Relaxed structures: I4/mmm In(101) on P63/mmc MoS2(0001)

1 cell of In(101) on 1 of MoS2(0001), with [1-1-1] along [11-20]; the film is strained by −4.0% and −4.6% in the plane and +6.6% along its normal. The learned potential PET-MAD placed the film on the substrate, for up to three pairs of terminations. DFT then relaxed up to 6 Å on each side of the interface, with the rest of the substrate held and the rest of the film rigid, and the same atoms of each slab alone.

The strained slab of I4/mmm In(101) alone (In5), relaxed in r2SCAN+rVV10:
5
Lattice="3.1748 0 0 -1.5874 2.7494 0 0 0 25.6" pbc="T T F"
In -1.305 2.689 7.068
In 0.347 1.744 9.939
In 1.975 0.826 12.799
In -1.176 2.666 15.632
In 0.432 1.765 18.46
